Relaxed structures: amorphous Ti60Ta20Zr20

A learned potential made each cell by melting and quenching, and DFT then relaxed it at 0 K.

A cell of the glass, with its volume free (20 Ta, 60 Ti and 20 Zr atoms), relaxed in r2SCAN:
100
Lattice="12.3161 0 0 0 12.3161 0 0 0 12.3161" pbc="T T T"
Ti 2.748 10.838 0.047
Ti 2.775 3.755 0.185
Ta 6.199 3.524 0.256
Ti 1.767 6.582 0.355
Zr 5.595 10.902 1.016
Ti 10.98 3.266 1.102
Ti 11.4 6.537 1.096
Ta 0.709 8.92 1.052
Ti 10.727 10.373 1.081
Zr 8.672 5.537 1.246
Ta 8.667 1.885 1.359
Zr 3.839 8.446 1.355
Ti 0.916 11.615 1.541
Ti 7.703 8.616 1.898
Ti 6.088 1.18 2.106
Ti 5.894 5.998 2.131
Ti 1.246 2.233 2.175
Ti 0.681 4.663 2.438
Zr 8.34 11.389 2.369
Ti 4.335 3.463 2.454
Ta 3.432 0.619 2.595
Zr 10.983 0.644 2.814
Ti 3.1 5.966 2.764
Ta 10.216 8.347 2.95
Ta 7.039 3.735 3.069
Ta 2.794 10.124 3.347
Ti 0.714 7.509 3.476
Ti 9.631 3.529 3.57
Ti 5.459 8.205 3.569
Ti 12.196 10.141 3.658
Ti 5.674 11.092 3.685
Ti 10.938 5.772 3.759
Ti 1.31 0.186 4.204
Zr 8.158 6.432 4.261
Ti 11.985 2.888 4.614
Zr 8.391 1.077 4.658
Ti 5.569 2.118 4.748
Zr 2.636 2.824 4.818
Ta 4.854 4.915 4.819
Ti 7.514 9.149 4.827
Ti 9.787 10.551 4.88
Ti 3.089 7.519 4.955
Ti 1.228 5.311 5.111
Ta 3.917 12.266 5.366
Ti 10.772 7.986 5.57
Ti 4.622 9.566 5.747
Ti 11.554 0.293 5.786
Zr 7.774 3.861 5.976
Zr 1.682 10.088 6.002
Ti 5.853 7.124 6.072
Ti 6.609 11.361 6.344
Zr 10.719 5.114 6.507
Ti 10.171 2.232 6.869
Ti 0.639 3.159 7.116
Ti 1.859 0.535 7.151
Ti 2.966 5.007 7.245
Zr 4.322 2.272 7.326
Ta 11.387 10.172 7.275
Ta 9.298 11.964 7.326
Zr 0.924 7.29 7.383
Ti 8.663 9.211 7.369
Ta 7.187 1.427 7.468
Ti 5.669 4.825 7.675
Ti 3.57 7.829 7.749
Zr 8.021 6.429 7.801
Ti 4.133 11.076 7.984
Ti 6.007 8.927 8.179
Zr 10.588 7.642 8.724
Ti 9.225 3.939 8.782
Ti 1.372 9.99 8.801
Zr 11.882 0.377 8.959
Ti 12.311 5.12 9.012
Ta 7.316 11.248 9.18
Ti 5.075 0.865 9.588
Zr 2.006 2.724 9.643
Ti 6.85 3.089 9.571
Ti 5.22 6.73 9.64
Ti 9.016 1.117 9.729
Ta 9.984 10.425 9.842
Ta 2.537 5.732 9.967
Ti 8.006 8.448 10.04
Ti 2.334 12.174 9.965
Ti 11.352 2.838 10.107
Ta 4.553 3.772 10.188
Zr 5.11 10.373 10.588
Zr 2.962 8.467 10.678
Ti 7.367 5.616 10.819
Ti 0.073 7.634 10.781
Ta 10.219 5.664 10.879
Ti 0.1 10.606 11.163
Ti 8.874 3.339 11.445
Ti 6.967 0.829 11.705
Ta 0.342 4.502 11.723
Ti 0.89 1.35 11.922
Ti 8.212 10.612 11.919
Ti 10.514 0.487 12.015
Ta 6.226 7.951 12.04
Ti 9.82 8.243 11.993
Zr 3.971 1.277 12.162
Ta 4.377 5.919 12.176

A cell of the glass, with its volume free (20 Ta, 60 Ti and 20 Zr atoms), relaxed in r2SCAN:
100
Lattice="12.3272 0 0 0 12.3272 0 0 0 12.3272" pbc="T T T"
Ta 5.649 7.171 0.219
Ti 10.53 1.694 0.297
Ti 2.963 7.44 0.336
Ti 0.687 8.88 0.537
Ti 10.15 9.485 0.499
Ti 4.579 9.774 0.679
Ta 6.481 4.556 0.806
Ti 5.839 12.118 0.821
Ti 1.117 2.046 0.852
Zr 11.351 6.43 0.885
Zr 12.077 11.609 1.085
Ti 8.826 11.911 1.151
Ta 7.344 2.019 1.459
Ti 2.767 11.968 1.492
Zr 4.391 2.37 1.672
Ta 7.298 9.608 1.869
Ti 1.907 4.148 2.018
Ti 11.585 3.702 2.093
Ti 9.046 4.633 2.215
Zr 4.215 5.684 2.334
Ti 2.53 9.262 2.558
Ta 7.047 6.67 2.714
Ti 9.545 7.796 2.7
Ti 1.357 6.685 2.761
Ti 9.403 1.755 2.862
Ti 4.883 8.238 3.225
Ti 12.109 8.791 3.233
Ta 4.704 10.974 3.328
Ta 9.98 10.546 3.364
Ti 7.374 12.185 3.409
Ti 11.893 1.183 3.482
Ti 6.637 3.831 3.607
Ti 2.283 1.587 3.71
Ta 1.038 11.265 3.666
Ta 11.289 5.828 3.961
Ta 3.727 3.833 4.333
Ti 7.418 9.068 4.341
Ta 5.049 1.259 4.398
Ti 10.225 3.326 4.559
Ti 8.609 5.749 4.82
Ti 5.658 6.191 5.04
Zr 0.826 3.858 5.072
Ti 3.003 6.676 5.098
Ti 9.767 0.24 5.214
Ti 1.796 9.068 5.248
Ta 10.373 8.113 5.317
Zr 7.682 2.037 5.593
Ta 11.815 10.566 5.721
Ti 6.302 11.423 5.75
Ti 4.678 8.855 5.945
Zr 3.128 11.67 5.866
Ta 0.561 0.988 6.153
Ti 0.446 6.806 6.168
Ti 9.017 10.212 6.361
Ta 3.009 2.24 6.512
Ti 7.392 7.627 6.568
Zr 5.453 3.856 6.68
Ti 10.95 4.803 6.793
Ti 10.309 2.172 6.977
Ti 2.634 4.976 7.24
Ti 8.022 4.959 7.208
Ta 5.016 6.69 7.748
Ti 2.575 7.862 7.651
Ti 5.315 0.768 7.847
Ta 9.764 7.038 7.782
Ta 11.847 8.729 7.977
Ta 8.4 12.314 7.968
Ti 0.652 2.98 8.134
Zr 6.633 9.926 8.212
Zr 11.259 12.003 8.186
Ti 1.369 10.471 8.266
Ti 3.907 10.538 8.366
Ti 2.511 0.612 8.607
Zr 7.594 2.651 8.708
Ti 4.2 3.12 9.074
Ti 0.246 5.669 9.051
Ti 9.418 9.686 9.17
Ti 9.697 4.931 9.428
Ti 7.64 7.375 9.475
Ti 10.53 2.302 9.674
Ti 3.217 5.833 9.793
Zr 6.299 5.101 10.027
Ti 1.447 8.056 10.142
Zr 4.661 8.378 10.155
Ti 5.279 11.487 10.32
Zr 10.816 7.501 10.531
Ti 1.949 3.287 10.596
Ta 12.119 10.22 10.609
Zr 0.524 0.769 10.708
Zr 7.787 0.525 10.825
Ti 10.24 11.907 10.872
Ti 2.46 10.498 11.187
Ti 5.893 2.455 11.343
Zr 3.47 0.947 11.364
Zr 7.399 9.791 11.385
Ti 11.718 3.939 11.506
Zr 8.792 3.698 11.689
Ti 1.32 5.615 11.82
Ti 4.024 4.615 11.931
Zr 8.445 6.864 12.297

A cell of the glass, with its volume free (20 Ta, 60 Ti and 20 Zr atoms), relaxed in r2SCAN:
100
Lattice="12.3238 0 0 0 12.3238 0 0 0 12.3238" pbc="T T T"
Ta 4.208 10.198 0.053
Ta 9.704 0.739 0.207
Zr 5.037 6.744 0.19
Ta 9.238 10.305 0.159
Ti 6.994 2.058 0.344
Zr 11.302 8.287 0.338
Ti 3.678 2.757 0.481
Zr 1.833 7.373 0.904
Ti 9.343 5.577 1.208
Ti 12.265 11.901 1.186
Ta 4.735 0.362 1.44
Ti 5.826 4.123 1.643
Zr 6.754 9.377 1.575
Ti 1.795 4.395 1.801
Ti 2.399 10.904 2.039
Ti 1.903 1.41 2.117
Zr 11.327 3.569 2.156
Ti 3.918 8.619 2.296
Ta 8.344 3.166 2.43
Ti 6.928 6.544 2.478
Zr 7.794 12.29 2.472
Ti 11.805 6.429 2.566
Ti 9.341 8.007 2.568
Ti 10.282 10.787 2.728
Ti 4.017 5.831 2.79
Ti 0.321 9.114 2.843
Ti 10.777 1.114 2.983
Ti 5.96 1.905 3.418
Ta 5.25 10.824 3.549
Ta 3.531 3.209 3.587
Ti 8.915 5.456 4.004
Ti 0.38 11.514 4.124
Ta 2.009 7.218 4.158
Ti 6.086 4.638 4.26
Ti 7.972 9.866 4.401
Ti 0.755 1.976 4.469
Ti 1.073 4.693 4.491
Ta 2.691 9.925 4.525
Zr 3.3 0.451 4.639
Zr 5.272 7.987 4.687
Ti 8.478 1.57 4.789
Ta 10.541 9.038 4.758
Zr 10.495 3.357 5.124
Ti 11.336 6.463 5.172
Ti 10.325 11.843 5.304
Ti 8.194 7.508 5.735
Ti 3.626 5.442 5.752
Zr 6.679 12.153 5.839
Ti 4.918 2.588 5.866
Ti 0.451 9.205 5.983
Ti 7.572 3.582 6.314
Ti 4.278 10.754 6.602
Ti 1.182 6.538 6.686
Ti 3.05 8.27 6.803
Ti 6.606 9.406 6.832
Ta 1.615 11.67 6.805
Ta 11.849 1.444 6.92
Ti 6.194 6.008 6.917
Zr 2.156 2.95 6.975
Ti 11.972 4.457 7.015
Ti 9.214 9.682 7.163
Ti 9.097 5.461 7.314
Ti 9.172 0.501 7.456
Zr 11.096 7.369 7.898
Ti 11.424 11.11 7.861
Ti 3.907 0.884 7.953
Ta 6.709 1.729 8.05
Ti 4.745 3.679 8.144
Ti 9.671 3.078 8.273
Ti 5.027 8.039 8.362
Ti 6.318 11.515 8.696
Zr 2.964 5.728 8.77
Ti 8.095 7.548 8.757
Zr 1.147 9.359 8.894
Ti 7.475 4.116 9.2
Ti 1.243 0.289 9.316
Zr 3.736 10.686 9.534
Ti 11.061 1.391 9.725
Zr 0.136 4.129 9.657
Zr 8.874 11.089 9.734
Ti 5.904 6.16 9.863
Ti 10.448 8.8 10.033
Ta 2.701 2.669 10.053
Ti 9.869 5.808 10.217
Ti 8.18 1.561 10.313
Ti 0.645 6.97 10.339
Ta 3.311 8.036 10.633
Zr 6.437 9.159 10.592
Zr 5.055 1.015 10.67
Ti 5.175 3.869 10.827
Ta 11.53 11.32 10.908
Ta 2.442 5.052 11.476
Ti 9.87 3.33 11.692
Ti 1.445 9.862 11.763
Ti 7.486 4.95 11.858
Ti 2.431 0.117 12.006
Ta 8.439 7.64 12.01
Ta 6.867 11.67 12.026
Zr 0.419 2.233 12.068
Ta 11.997 5.272 12.296
